Relaxed structures from a DFT study of an O vacancy holding one H in amorphous In-Ga-Zn oxide (In:Ga:Zn = 2:1:2)

They can include metastable forms and reference structures, such as a clean host or a free molecule. Learned potentials proposed many of the starting structures, and made any amorphous part.

A periodic cell (Ga14HIn28O90Zn28, charge +1), relaxed in r2SCAN:
161
Lattice="12.618 0 0 0 12.618 0 0 0 12.618" pbc="T T T"
O 4.184 10.451 0.029
Zn 5.82 4.308 0.123
In 1.547 9.297 0.074
Ga 6.841 7.229 0.308
In 10.742 7.963 0.647
O 4.369 3.182 0.737
O 7.654 3.692 0.732
O 9.495 9.863 0.718
In 9.46 4.928 0.788
O 11.374 5.894 0.755
O 2.936 7.913 0.881
O 12.244 12.573 0.948
O 5.609 6.011 1.083
Zn 5.312 1.607 1.212
O 12.326 9.326 1.222
O 6.512 8.72 1.302
O 7.143 11.588 1.368
Ga 8.292 0.477 1.482
O 1.395 5.118 1.576
Ga 7.857 9.902 1.644
In 10.94 11.178 1.638
O 1.806 1.982 1.655
Zn 2.836 3.65 1.843
In 4.234 9.384 1.819
O 2.209 10.513 2.003
Zn 12.403 1.588 2.08
O 7.007 1.558 2.245
O 11.348 3.137 2.408
Zn 12.276 4.84 2.411
Zn 2.478 6.606 2.402
O 9.7 0.049 2.533
O 4.415 0.491 2.526
In 2.272 0.007 2.599
Ga 7.589 3.318 2.686
O 10.239 7.661 2.667
O 8.819 4.912 2.767
Zn 5.946 11.91 2.947
O 3.468 4.917 3.209
Zn 5.373 5.597 3.152
In 0.762 9.462 3.169
O 3.995 7.751 3.304
O 8.491 9.787 3.351
O 5.213 10.184 3.472
O 0.494 0.513 3.621
O 1.159 7.451 3.647
O 11.533 10.524 3.588
Ga 9.681 6.232 3.667
O 6.227 3.914 3.779
Zn 10.495 3.329 4.108
O 11.281 5.397 4.096
Zn 8.897 0.599 4.235
O 8.644 2.569 4.188
Zn 4.472 1.402 4.257
O 6.304 6.841 4.324
In 10.234 9.002 4.278
Ga 5.42 8.517 4.386
O 7.253 12.085 4.508
O 3.103 12.533 4.689
Ga 2.861 4.384 4.865
Ga 7.811 10.383 4.938
Zn 2.899 7.529 5.001
O 1.301 10.313 5.002
In 12.041 12.084 5.015
O 1.057 4.489 5.178
O 9.18 7.174 5.199
O 3.251 2.643 5.286
In 0.073 6.479 5.263
O 10.157 0.273 5.641
In 7.138 3.248 5.626
O 6.791 9.081 5.632
O 5.718 1.629 5.72
In 3.254 10.737 5.748
Zn 2.064 1.041 5.824
Ga 7.449 6.821 5.769
O 11.573 8.316 5.81
O 4.144 8.814 5.806
O 3.555 5.743 5.914
O 9.376 10.091 5.929
O 10.797 3.317 6.063
Zn 6.297 12.465 6.183
O 8.105 5.037 6.329
O 1.54 7.495 6.434
O 0.285 1.179 6.512
In 0.18 3.455 6.756
In 0.598 9.374 6.822
Zn 9.956 1.787 6.913
O 4.967 11.242 6.863
In 10.047 5.123 7.04
Zn 5.104 5.675 7.025
O 11.961 11.156 6.965
In 4.385 2.502 7.217
O 12.112 5.565 7.188
Zn 5.535 9.256 7.164
Zn 9.571 11.612 7.233
O 6.389 7.084 7.257
O 8.12 2.262 7.397
O 5.896 3.959 7.407
In 10.169 8.734 7.458
O 3.021 0.908 7.648
Zn 2.52 6.246 7.574
O 2.229 10.38 7.637
O 7.593 12.044 7.553
Ga 12.297 0.088 7.945
O 2.835 3.709 8.135
O 10.511 0.458 8.387
O 10.086 6.863 8.353
Zn 4.399 12.262 8.383
O 12.157 8.594 8.621
Ga 7.434 1.016 8.652
O 5.537 1.245 8.744
O 0.07 2.815 8.712
In 7.674 4.042 8.732
Ga 12.141 6.676 8.734
O 4.188 6.281 8.801
O 9.373 10.077 8.768
O 9.853 4.114 8.877
O 6 9.226 9.031
In 1.891 1.897 9.147
O 1.348 6.356 9.103
Zn 7.533 10.608 9.082
In 6.063 7.106 9.386
O 0.825 12.594 9.381
In 2.149 10.707 9.627
O 7.659 5.874 9.73
In 3.533 4.591 9.947
O 8.182 12.533 9.966
O 7.446 2.474 10.104
O 4.055 11.456 10.081
Ga 9.979 0.12 10.232
H 11.626 5.883 10.154
In 11.38 3.301 10.295
Zn 11.684 9.463 10.34
In 9.553 6.257 10.439
Ga 2.081 7.332 10.457
O 3.002 8.881 10.5
In 5.329 2.186 10.668
O 3.172 2.55 10.655
O 5.436 4.274 10.799
O 11.154 1.332 10.959
In 5.117 9.682 10.95
O 10.736 11.203 10.973
O 0.697 10.392 11.116
O 10.325 8.228 11.157
O 7.241 10.341 11.163
Zn 9.16 9.903 11.278
O 2.782 5.85 11.443
O 0.516 3.592 11.542
O 9.808 4.192 11.494
O 5.644 7.586 11.455
In 0.003 12.436 11.534
O 0.65 7.549 11.657
Zn 8.472 2.653 11.764
Zn 7.146 12.209 11.753
O 2.015 0.355 11.891
O 5.478 0.649 12.049
Zn 3.76 12.235 11.955
Zn 1.928 2.267 12.288
In 0.628 5.516 12.287
O 8.62 0.834 12.367
Zn 4.137 6.708 12.528
O 8.575 6.714 12.588

A periodic cell (Ga14HIn28O90Zn28, charge +1), relaxed in HSE06:
161
Lattice="12.618 0 0 0 12.618 0 0 0 12.618" pbc="T T T"
O 4.217 10.442 0.023
Zn 5.812 4.303 0.144
In 1.523 9.274 0.055
Ga 6.828 7.228 0.285
In 10.783 7.964 0.645
O 7.657 3.699 0.742
O 9.519 9.867 0.736
O 4.376 3.174 0.77
In 9.436 4.955 0.766
O 11.363 5.889 0.751
O 2.921 7.926 0.874
O 12.2 12.571 0.916
O 5.593 6.023 1.064
Zn 5.316 1.591 1.227
O 12.347 9.318 1.229
O 6.538 8.716 1.274
O 7.162 11.584 1.365
Ga 8.302 0.472 1.482
O 1.397 5.115 1.576
Ga 7.865 9.895 1.642
O 1.828 1.951 1.669
In 10.946 11.179 1.657
In 4.21 9.39 1.81
Zn 2.838 3.642 1.864
O 2.216 10.525 2.007
Zn 12.426 1.563 2.078
O 7.028 1.559 2.243
Zn 12.268 4.827 2.408
Zn 2.465 6.609 2.412
O 9.698 0.035 2.539
O 11.392 3.111 2.451
O 4.426 0.49 2.564
O 10.24 7.661 2.647
In 2.297 12.614 2.641
Ga 7.604 3.317 2.691
O 8.861 4.897 2.755
Zn 5.961 11.897 2.941
O 3.454 4.915 3.237
Zn 5.364 5.587 3.153
In 0.783 9.464 3.168
O 3.968 7.773 3.298
O 8.504 9.789 3.342
O 5.239 10.162 3.425
O 0.494 0.46 3.609
O 11.548 10.508 3.586
Ga 9.695 6.235 3.654
O 1.147 7.457 3.655
O 6.252 3.922 3.782
Zn 10.49 3.336 4.113
O 11.291 5.412 4.097
Zn 8.884 0.596 4.232
O 8.642 2.567 4.199
Zn 4.472 1.407 4.289
O 6.278 6.85 4.316
In 10.238 8.996 4.259
Ga 5.404 8.524 4.374
O 7.249 12.07 4.517
O 3.096 12.533 4.721
Ga 2.859 4.396 4.9
Ga 7.817 10.369 4.923
Zn 2.89 7.548 5.008
O 1.329 10.275 5.001
In 12.019 12.086 5.001
O 1.062 4.497 5.23
O 9.158 7.199 5.153
O 3.267 2.661 5.313
In 0.068 6.48 5.269
O 10.156 0.271 5.632
In 7.148 3.257 5.631
O 6.781 9.086 5.614
O 5.732 1.639 5.74
Ga 7.441 6.823 5.74
O 11.562 8.313 5.798
O 4.139 8.837 5.795
In 3.235 10.743 5.786
Zn 2.078 1.067 5.855
O 3.556 5.758 5.933
O 9.381 10.082 5.907
O 10.783 3.326 6.077
Zn 6.298 12.461 6.189
O 8.122 5.049 6.271
O 1.523 7.5 6.435
O 0.29 1.213 6.52
In 0.145 3.467 6.769
In 0.583 9.372 6.807
Zn 9.948 1.78 6.909
O 4.954 11.25 6.873
O 11.994 11.175 6.928
Zn 5.11 5.67 7.037
In 10.021 5.113 7.065
In 4.409 2.505 7.235
O 12.074 5.578 7.182
O 6.4 7.083 7.242
Zn 5.543 9.267 7.151
Zn 9.569 11.603 7.221
O 8.12 2.269 7.412
O 5.924 3.96 7.413
In 10.154 8.716 7.425
Zn 2.531 6.285 7.587
O 7.593 12.052 7.561
O 3.029 0.927 7.666
O 2.201 10.368 7.651
Ga 12.315 0.09 7.927
O 2.893 3.7 8.169
O 10.057 6.869 8.346
O 10.53 0.45 8.367
Zn 4.393 12.27 8.396
O 12.13 8.597 8.596
Ga 7.433 1.018 8.656
O 0.098 2.868 8.73
Ga 12.123 6.686 8.719
O 9.391 10.079 8.717
O 5.538 1.245 8.759
In 7.669 4.025 8.766
O 4.203 6.281 8.81
O 9.84 4.106 8.886
O 6.005 9.224 9.027
In 1.896 1.915 9.147
O 1.328 6.379 9.093
Zn 7.561 10.607 9.089
In 6.074 7.116 9.364
O 0.831 12.605 9.369
In 2.139 10.693 9.634
O 7.655 5.876 9.71
In 3.557 4.59 9.959
O 8.2 12.548 9.961
O 7.431 2.468 10.119
H 11.596 5.897 10.146
O 4.039 11.43 10.075
Ga 9.995 0.118 10.198
In 11.383 3.3 10.307
Zn 11.638 9.485 10.294
In 9.54 6.269 10.434
Ga 2.059 7.318 10.463
O 2.974 8.871 10.52
In 5.316 2.175 10.676
O 3.165 2.544 10.664
O 5.432 4.246 10.816
O 11.165 1.325 10.929
In 5.123 9.678 10.941
O 10.729 11.203 10.948
O 0.684 10.38 11.106
O 7.249 10.354 11.147
O 10.32 8.231 11.173
Zn 9.163 9.914 11.333
O 2.779 5.844 11.429
O 5.642 7.593 11.429
O 9.811 4.195 11.493
In 0 12.427 11.522
O 0.497 3.588 11.564
O 0.641 7.514 11.676
Zn 8.469 2.656 11.774
Zn 7.153 12.222 11.751
O 2.001 0.335 11.885
Zn 3.752 12.213 11.947
O 5.466 0.649 12.048
Zn 1.93 2.241 12.296
In 0.624 5.497 12.301
O 8.618 0.839 12.375
Zn 4.127 6.734 12.507
O 8.548 6.696 12.544

A periodic cell (Ga14In28O91Zn28), relaxed in r2SCAN:
161
Lattice="12.618 0 0 0 12.618 0 0 0 12.618" pbc="T T T"
O 4.196 10.421 0.025
Zn 5.809 4.283 0.124
In 1.558 9.312 0.106
Ga 6.846 7.208 0.312
O 4.347 3.164 0.729
In 10.723 7.958 0.666
O 9.491 9.869 0.727
O 7.615 3.652 0.761
In 9.44 4.871 0.779
O 11.332 5.883 0.755
O 2.957 7.909 0.871
O 12.235 12.567 0.946
O 5.605 5.993 1.081
Zn 5.293 1.594 1.213
O 12.319 9.323 1.235
O 6.523 8.694 1.32
O 1.362 5.135 1.447
O 7.125 11.556 1.395
Ga 8.265 0.448 1.516
O 1.799 1.969 1.679
Ga 7.865 9.883 1.663
In 10.939 11.174 1.653
Zn 2.783 3.675 1.779
In 4.256 9.356 1.817
O 2.21 10.49 2.007
Zn 12.402 1.584 2.072
O 6.974 1.526 2.271
Zn 12.274 4.841 2.336
Zn 2.433 6.585 2.337
O 11.336 3.133 2.374
O 4.403 0.465 2.522
O 9.686 0.03 2.555
In 2.259 12.614 2.59
Ga 7.559 3.3 2.692
O 10.245 7.665 2.682
O 8.815 4.898 2.767
Zn 5.937 11.892 2.97
Zn 5.344 5.599 3.15
O 3.429 4.914 3.174
In 0.752 9.446 3.177
O 4.025 7.709 3.291
O 8.495 9.771 3.373
O 5.189 10.168 3.491
O 0.473 0.479 3.607
O 1.163 7.43 3.625
O 11.527 10.511 3.609
Ga 9.698 6.213 3.652
O 6.203 3.905 3.79
Zn 10.493 3.325 4.079
O 11.306 5.384 4.058
Zn 4.464 1.381 4.249
O 8.636 2.555 4.173
Zn 8.904 0.593 4.265
O 6.323 6.82 4.321
In 10.238 8.983 4.31
Ga 5.434 8.492 4.391
O 7.258 12.067 4.524
O 3.098 12.505 4.684
Ga 2.87 4.362 4.841
Zn 2.91 7.495 4.96
O 1.315 10.268 5.007
Ga 7.826 10.371 4.965
In 12.029 12.08 5.032
O 1.07 4.465 5.162
O 9.199 7.153 5.187
O 3.256 2.625 5.281
In 0.081 6.449 5.257
In 7.142 3.219 5.627
O 6.79 9.073 5.634
O 10.153 0.266 5.674
O 5.71 1.603 5.713
In 3.266 10.698 5.729
Zn 2.081 1.012 5.836
Ga 7.477 6.773 5.757
O 11.587 8.288 5.829
O 4.152 8.771 5.809
O 3.592 5.712 5.888
O 10.81 3.291 6.021
O 9.384 10.059 5.963
Zn 6.298 12.448 6.196
O 8.136 5.001 6.291
O 1.565 7.468 6.401
O 0.29 1.133 6.489
In 0.184 3.425 6.729
In 0.615 9.336 6.838
O 4.965 11.214 6.858
Zn 9.969 1.813 6.977
Zn 5.136 5.653 7.013
O 11.982 11.127 6.977
In 10.065 5.085 7.055
In 4.395 2.49 7.217
O 12.137 5.525 7.179
Zn 5.542 9.224 7.167
O 6.438 7.051 7.254
Zn 9.583 11.589 7.25
O 8.088 2.191 7.369
O 5.923 3.935 7.41
Zn 2.572 6.246 7.549
In 10.211 8.693 7.51
O 3.022 0.902 7.649
O 2.243 10.366 7.632
O 7.586 11.989 7.567
Ga 12.319 0.069 7.951
O 2.858 3.702 8.133
O 10.53 0.426 8.383
O 10.119 6.805 8.372
Zn 4.392 12.245 8.369
O 12.186 8.541 8.646
Ga 7.433 0.973 8.656
O 5.537 1.214 8.732
O 0.071 2.769 8.674
O 9.838 3.89 8.758
In 7.698 3.992 8.751
O 4.248 6.251 8.783
Ga 12.187 6.59 8.772
O 9.378 10.041 8.789
O 6.023 9.183 9.026
O 1.422 6.373 9.074
Zn 7.538 10.572 9.081
In 1.893 1.908 9.151
In 6.121 7.06 9.389
O 0.854 12.585 9.384
In 2.173 10.704 9.625
O 7.731 5.838 9.738
In 3.541 4.587 9.946
O 8.219 12.516 9.969
O 7.428 2.423 10.108
O 4.08 11.451 10.081
Ga 10.016 0.125 10.23
In 11.405 3.377 10.278
O 11.673 5.635 10.319
O 3.062 8.879 10.437
Zn 11.781 9.385 10.407
In 9.619 6.252 10.501
Ga 2.111 7.349 10.45
O 3.201 2.521 10.64
In 5.329 2.164 10.661
O 5.447 4.261 10.798
O 11.179 1.353 10.938
In 5.127 9.653 10.936
O 10.775 11.202 10.967
O 0.742 10.407 11.132
O 10.341 8.253 11.186
O 7.251 10.325 11.158
Zn 9.199 9.925 11.252
O 2.783 5.854 11.419
O 0.581 3.497 11.547
O 9.727 4.075 11.51
O 5.667 7.56 11.451
In 0.013 12.45 11.532
O 0.687 7.624 11.637
Zn 7.157 12.186 11.748
Zn 8.475 2.582 11.77
O 2.035 0.324 11.946
Zn 3.782 12.213 11.961
O 5.492 0.633 12.054
In 0.491 5.511 12.114
Zn 1.924 2.242 12.291
O 8.613 0.783 12.402
Zn 4.136 6.679 12.517
O 8.583 6.696 12.605

A periodic cell (Ga14HIn28O90Zn28, charge -1), relaxed in r2SCAN:
161
Lattice="12.618 0 0 0 12.618 0 0 0 12.618" pbc="T T T"
O 4.271 10.395 0.05
Zn 5.723 4.258 0.104
In 1.492 9.234 0.077
O 8.549 6.87 0.223
Ga 6.783 7.209 0.371
In 9.335 4.966 0.547
In 10.695 7.894 0.57
O 4.231 3.093 0.675
O 7.546 3.665 0.651
O 11.32 5.803 0.742
O 9.454 9.873 0.771
O 2.924 7.888 0.884
O 5.547 5.958 1.097
O 12.342 12.521 1.062
Zn 5.328 1.605 1.218
O 12.3 9.306 1.215
O 6.423 8.71 1.355
O 7.099 11.55 1.414
Ga 8.283 0.399 1.528
O 1.363 5.113 1.599
In 10.941 11.151 1.608
Ga 7.809 9.861 1.658
O 1.918 1.879 1.839
In 4.229 9.341 1.841
Zn 2.764 3.64 1.913
O 2.22 10.46 2.016
O 7.041 1.563 2.215
Zn 12.548 1.56 2.159
Zn 12.186 4.822 2.364
Zn 2.451 6.582 2.401
O 4.467 0.463 2.53
O 11.47 3.043 2.536
Ga 7.617 3.333 2.635
O 8.86 4.846 2.606
O 10.365 7.636 2.612
In 2.322 12.536 2.636
O 9.694 12.599 2.579
Zn 5.928 11.856 2.994
O 3.438 4.901 3.248
Zn 5.358 5.577 3.207
In 0.741 9.417 3.165
O 3.975 7.725 3.318
O 8.433 9.724 3.356
Ga 9.66 6.197 3.516
O 5.153 10.161 3.543
O 11.539 10.518 3.573
O 6.207 3.859 3.712
O 1.143 7.418 3.651
O 0.604 0.52 3.819
O 11.228 5.367 4.104
Zn 4.477 1.416 4.236
O 8.659 2.568 4.169
Zn 10.536 3.292 4.157
In 10.218 8.964 4.205
Zn 8.893 0.614 4.26
O 6.272 6.825 4.382
Ga 5.416 8.483 4.423
O 7.258 12.07 4.521
O 3.161 12.511 4.704
Ga 2.818 4.378 4.91
O 9.124 7.204 4.958
Zn 2.884 7.517 4.999
O 1.362 10.247 4.98
Ga 7.827 10.37 4.952
In 11.968 12.052 5.002
O 3.246 2.631 5.264
O 1.033 4.502 5.294
In 0.033 6.472 5.261
In 7.137 3.226 5.598
O 10.163 0.321 5.672
Zn 1.955 1.057 5.663
O 5.73 1.615 5.705
O 11.594 8.345 5.731
O 6.826 9.059 5.669
In 3.291 10.712 5.747
Ga 7.504 6.88 5.818
O 4.152 8.77 5.843
O 3.555 5.73 5.93
O 9.44 10.164 5.852
O 10.8 3.336 6.111
O 8.049 5.033 6.051
Zn 6.298 12.45 6.201
O 1.534 7.481 6.427
O 0.336 1.311 6.658
In 0.616 9.368 6.801
In 0.132 3.55 6.921
In 9.941 5.198 6.858
O 5.001 11.193 6.874
O 12.035 11.203 6.943
Zn 9.98 1.824 6.984
Zn 5.111 5.627 7.014
In 4.384 2.458 7.197
O 11.989 5.672 7.203
Zn 5.552 9.2 7.194
Zn 9.594 11.646 7.241
O 6.334 7.055 7.267
O 8.129 2.255 7.405
In 10.182 8.777 7.365
O 5.91 3.926 7.452
O 7.615 12.018 7.55
O 3.041 0.862 7.599
Zn 2.555 6.313 7.592
O 2.261 10.343 7.643
O 9.205 7.039 7.702
Ga 12.344 0.105 7.969
O 2.835 3.68 8.108
O 10.563 0.476 8.422
Zn 4.384 12.226 8.372
O 12.107 8.642 8.548
Ga 7.471 0.988 8.641
O 5.568 1.18 8.701
O 9.476 10.162 8.709
In 7.637 4.045 8.842
O 9.706 4.347 8.761
O 4.192 6.252 8.825
O 0.104 2.89 8.875
Ga 12.136 6.687 8.858
In 1.908 1.859 9.083
O 1.337 6.378 9.098
O 6.063 9.191 9.051
Zn 7.617 10.568 9.095
In 6.109 7.061 9.398
O 0.879 12.568 9.412
In 2.168 10.659 9.637
In 9.708 6.383 9.783
In 3.545 4.529 9.926
O 7.681 5.873 9.947
O 8.247 12.521 9.961
O 7.445 2.401 10.113
O 4.083 11.406 10.08
Ga 10.047 0.104 10.267
Zn 11.615 9.533 10.271
Ga 2.083 7.28 10.498
O 3.018 8.831 10.496
In 5.356 2.115 10.617
O 3.25 2.432 10.566
In 11.645 3.261 10.657
H 12.163 5.111 10.691
O 5.444 4.216 10.765
In 5.136 9.625 10.946
O 11.279 1.241 11.016
O 0.707 10.375 11.113
O 10.75 11.201 11.057
O 10.303 8.336 11.152
O 7.252 10.329 11.165
O 2.786 5.774 11.431
Zn 9.152 9.916 11.378
O 5.625 7.548 11.479
O 9.836 3.805 11.563
In 0.112 12.426 11.625
O 0.667 7.495 11.69
Zn 7.173 12.179 11.74
Zn 8.46 2.49 11.805
O 0.774 3.279 11.908
Zn 3.861 12.152 11.98
O 2.126 0.236 12.072
O 5.531 0.633 12.056
In 0.604 5.378 12.267
O 8.67 0.689 12.409
Zn 2.262 2.15 12.412
Zn 4.103 6.676 12.527

A periodic cell (Ga14HIn28O90Zn28, charge -1), relaxed in HSE06:
161
Lattice="12.618 0 0 0 12.618 0 0 0 12.618" pbc="T T T"
O 4.293 10.387 0.04
Zn 5.721 4.253 0.123
In 1.462 9.214 0.076
O 8.544 6.849 0.226
Ga 6.783 7.208 0.362
In 9.342 4.964 0.541
In 10.69 7.889 0.574
O 4.237 3.084 0.699
O 7.555 3.672 0.658
O 11.32 5.807 0.742
O 9.462 9.889 0.777
O 2.912 7.907 0.874
O 12.298 12.513 1.027
O 5.536 5.968 1.08
Zn 5.327 1.585 1.233
O 12.305 9.293 1.229
O 6.437 8.71 1.335
O 7.109 11.55 1.415
Ga 8.289 0.395 1.526
O 1.37 5.121 1.599
In 10.941 11.144 1.627
Ga 7.811 9.862 1.656
In 4.215 9.348 1.827
O 1.934 1.847 1.854
Zn 2.758 3.633 1.922
O 2.22 10.477 2.027
Zn 12.559 1.536 2.152
O 7.057 1.565 2.212
Zn 12.184 4.817 2.358
Zn 2.443 6.588 2.413
O 4.472 0.464 2.573
O 11.507 3.033 2.563
Ga 7.63 3.332 2.635
O 8.898 4.825 2.6
O 10.351 7.637 2.603
O 9.691 12.589 2.581
In 2.336 12.529 2.692
Zn 5.938 11.849 2.993
Zn 5.347 5.559 3.205
In 0.754 9.416 3.165
O 3.424 4.891 3.273
O 3.941 7.748 3.312
O 8.452 9.737 3.345
Ga 9.663 6.196 3.51
O 5.171 10.145 3.5
O 11.547 10.498 3.575
O 6.226 3.86 3.711
O 1.127 7.419 3.66
O 0.585 0.475 3.807
O 11.232 5.381 4.107
O 8.658 2.563 4.176
Zn 10.532 3.302 4.154
In 10.217 8.954 4.198
Zn 8.878 0.609 4.253
Zn 4.472 1.425 4.268
O 6.242 6.833 4.364
Ga 5.392 8.49 4.407
O 7.253 12.057 4.535
O 3.147 12.511 4.742
Ga 2.812 4.387 4.94
O 9.098 7.219 4.926
Ga 7.829 10.356 4.936
Zn 2.865 7.539 5.008
O 1.391 10.198 4.98
In 11.937 12.048 4.981
O 3.257 2.647 5.295
O 1.035 4.511 5.347
In 0.025 6.471 5.271
In 7.144 3.228 5.597
O 6.812 9.061 5.643
O 10.156 0.313 5.662
Zn 1.983 1.076 5.727
O 5.736 1.625 5.726
O 11.58 8.341 5.727
Ga 7.483 6.875 5.78
O 4.146 8.79 5.833
O 9.436 10.152 5.842
In 3.27 10.714 5.786
O 3.551 5.744 5.943
O 8.058 5.039 5.985
O 10.79 3.34 6.119
Zn 6.297 12.448 6.208
O 1.514 7.48 6.434
O 0.347 1.345 6.682
In 0.6 9.362 6.789
In 0.098 3.56 6.943
In 9.914 5.191 6.855
O 4.987 11.2 6.882
O 12.063 11.216 6.904
Zn 9.97 1.817 6.971
Zn 5.109 5.632 7.026
In 4.406 2.468 7.217
O 11.955 5.674 7.199
Zn 5.56 9.204 7.178
Zn 9.581 11.64 7.233
O 6.345 7.054 7.251
In 10.169 8.767 7.349
O 8.126 2.252 7.404
O 5.931 3.935 7.449
O 3.053 0.883 7.616
Zn 2.551 6.317 7.598
O 7.606 12.026 7.565
O 9.214 7.034 7.688
O 2.227 10.339 7.651
Ga 12.363 0.098 7.95
O 2.886 3.68 8.135
O 10.584 0.467 8.396
Zn 4.389 12.237 8.384
O 12.087 8.639 8.529
Ga 7.473 1 8.647
O 5.57 1.19 8.716
O 9.654 4.354 8.741
O 9.473 10.157 8.679
O 4.207 6.25 8.831
Ga 12.123 6.692 8.843
O 0.139 2.939 8.903
In 7.609 4.045 8.861
O 6.058 9.188 9.044
In 1.913 1.87 9.087
O 1.321 6.393 9.092
Zn 7.625 10.575 9.094
In 6.112 7.078 9.381
O 0.89 12.569 9.393
In 2.171 10.646 9.64
In 9.698 6.359 9.754
In 3.565 4.532 9.938
O 7.67 5.886 9.926
O 8.275 12.552 9.956
O 7.429 2.408 10.121
O 4.076 11.389 10.073
Ga 10.075 0.102 10.228
Zn 11.609 9.518 10.261
Ga 2.079 7.277 10.491
O 3.02 8.82 10.476
In 5.344 2.111 10.628
O 3.246 2.435 10.569
In 11.684 3.248 10.705
H 12.175 5.107 10.709
O 5.44 4.196 10.781
In 5.144 9.625 10.938
O 11.306 1.23 10.987
O 10.765 11.203 11.017
O 7.26 10.349 11.139
O 0.719 10.362 11.111
O 10.311 8.347 11.178
O 2.792 5.779 11.417
Zn 9.167 9.935 11.392
O 5.636 7.561 11.464
O 9.863 3.79 11.579
In 0.11 12.406 11.613
O 0.674 7.484 11.69
Zn 7.182 12.197 11.731
Zn 8.463 2.495 11.804
O 2.113 0.23 12.033
O 0.775 3.287 11.961
Zn 3.849 12.135 11.972
O 5.52 0.632 12.054
In 0.609 5.385 12.278
O 8.667 0.696 12.416
Zn 2.262 2.13 12.419
Zn 4.103 6.708 12.507

A periodic cell (Ga14HIn28O90Zn28, charge +1), relaxed in r2SCAN:
161
Lattice="12.618 0 0 0 12.618 0 0 0 12.618" pbc="T T T"
In 1.542 9.393 0.103
Zn 5.704 4.29 0.151
O 8.523 6.906 0.244
Ga 6.755 7.256 0.389
In 9.321 5.006 0.61
In 10.564 7.997 0.623
O 4.219 3.09 0.728
O 7.527 3.709 0.702
O 11.293 5.925 0.734
O 9.412 9.928 0.728
O 2.845 7.898 0.897
O 12.271 12.569 0.965
O 5.52 5.998 1.113
Zn 5.35 1.596 1.234
O 12.276 9.337 1.189
O 6.376 8.768 1.348
O 7.05 11.592 1.412
Ga 8.251 0.435 1.519
O 1.319 5.13 1.565
In 10.925 11.184 1.605
O 1.834 1.943 1.724
Ga 7.779 9.912 1.652
Zn 2.71 3.667 1.946
In 4.192 9.352 1.85
O 2.178 10.497 2.027
Zn 12.432 1.559 2.105
O 7.011 1.583 2.249
Zn 12.17 4.853 2.384
Zn 2.436 6.606 2.428
O 4.402 0.493 2.529
O 11.407 3.093 2.46
O 9.671 0.015 2.551
Ga 7.59 3.353 2.662
O 8.862 4.869 2.66
O 10.314 7.679 2.665
In 2.266 12.579 2.655
Zn 5.881 11.879 3.002
O 3.404 4.925 3.238
Zn 5.33 5.606 3.191
In 0.69 9.436 3.162
O 3.964 7.732 3.319
O 8.408 9.732 3.35
Ga 9.656 6.228 3.565
O 5.078 10.196 3.556
O 11.496 10.536 3.573
O 0.505 0.513 3.684
O 6.194 3.909 3.741
O 1.129 7.444 3.664
Zn 10.482 3.321 4.097
O 11.239 5.4 4.1
Zn 8.871 0.614 4.24
Zn 4.449 1.43 4.249
O 8.626 2.58 4.179
In 10.19 9 4.261
O 6.268 6.843 4.352
Ga 5.389 8.503 4.42
O 7.229 12.083 4.508
O 3.105 12.543 4.709
Ga 2.821 4.396 4.912
Ga 7.787 10.382 4.942
Zn 2.86 7.532 5.015
O 1.309 10.281 4.976
In 11.99 12.069 5.006
O 9.142 7.157 5.079
O 1.026 4.529 5.236
O 3.23 2.654 5.293
In 0.025 6.508 5.274
O 10.142 0.307 5.645
In 7.112 3.25 5.605
O 6.784 9.07 5.648
O 5.704 1.637 5.71
In 3.269 10.713 5.706
Zn 2.023 1.047 5.81
Ga 7.451 6.861 5.788
O 11.568 8.363 5.772
O 4.126 8.776 5.847
O 3.55 5.746 5.936
O 9.373 10.148 5.89
O 10.754 3.365 6.055
O 8.02 5.035 6.232
Zn 6.279 12.471 6.185
O 1.522 7.494 6.463
O 0.283 1.253 6.57
In 0.105 3.51 6.783
In 0.593 9.383 6.815
O 4.972 11.213 6.846
Zn 9.933 1.829 6.896
In 9.971 5.246 6.87
Zn 5.1 5.67 7.04
O 11.967 11.184 6.959
In 4.383 2.499 7.212
O 12.015 5.657 7.207
Zn 5.528 9.218 7.189
Zn 9.557 11.664 7.227
O 6.361 7.078 7.273
O 8.106 2.283 7.394
In 10.176 8.815 7.433
O 5.882 3.958 7.458
O 3.023 0.907 7.635
Zn 2.537 6.276 7.588
O 2.207 10.441 7.602
O 7.58 12.063 7.551
Ga 12.305 0.102 7.948
O 9.424 7.006 7.929
O 2.862 3.703 8.172
Zn 4.396 12.247 8.346
O 10.533 0.526 8.392
Ga 7.447 1.027 8.643
O 12.112 8.575 8.598
O 5.535 1.223 8.719
O 9.423 10.205 8.74
O 0.095 2.948 8.762
In 7.66 4.075 8.757
O 9.807 4.223 8.764
O 4.206 6.301 8.84
Ga 12.172 6.643 8.854
O 6.068 9.204 9.033
In 1.886 1.909 9.107
O 1.365 6.271 9.142
Zn 7.557 10.611 9.068
O 0.84 0.019 9.396
In 6.151 7.083 9.405
In 2.182 10.717 9.599
O 7.715 5.849 9.908
In 3.555 4.614 9.959
In 9.755 6.374 9.982
O 8.219 12.558 9.962
O 7.428 2.466 10.087
O 4.102 11.444 10.059
Ga 10.024 0.105 10.226
In 11.15 3.271 10.164
H 0.75 4.328 10.325
O 3.08 8.87 10.317
Ga 2.142 7.352 10.416
Zn 11.73 9.449 10.379
In 5.335 2.164 10.61
O 3.141 2.539 10.663
O 5.409 4.24 10.833
O 11.201 1.341 10.948
In 5.121 9.636 10.915
O 10.776 11.227 11.017
O 10.272 8.33 11.139
O 0.744 10.438 11.092
O 0.294 4.118 11.154
O 7.213 10.368 11.163
Zn 9.148 9.967 11.275
O 9.729 3.977 11.518
O 2.749 5.865 11.458
O 5.624 7.566 11.478
O 0.674 7.703 11.545
In 0.065 12.481 11.553
Zn 7.152 12.223 11.723
Zn 8.395 2.579 11.81
O 2.112 0.243 12.001
O 5.476 0.668 12.049
Zn 3.855 12.121 11.952
O 8.6 0.777 12.406
In 0.565 5.79 12.369
Zn 2.631 2.014 12.518
Zn 4.087 6.736 12.546
O 4.07 10.316 12.611
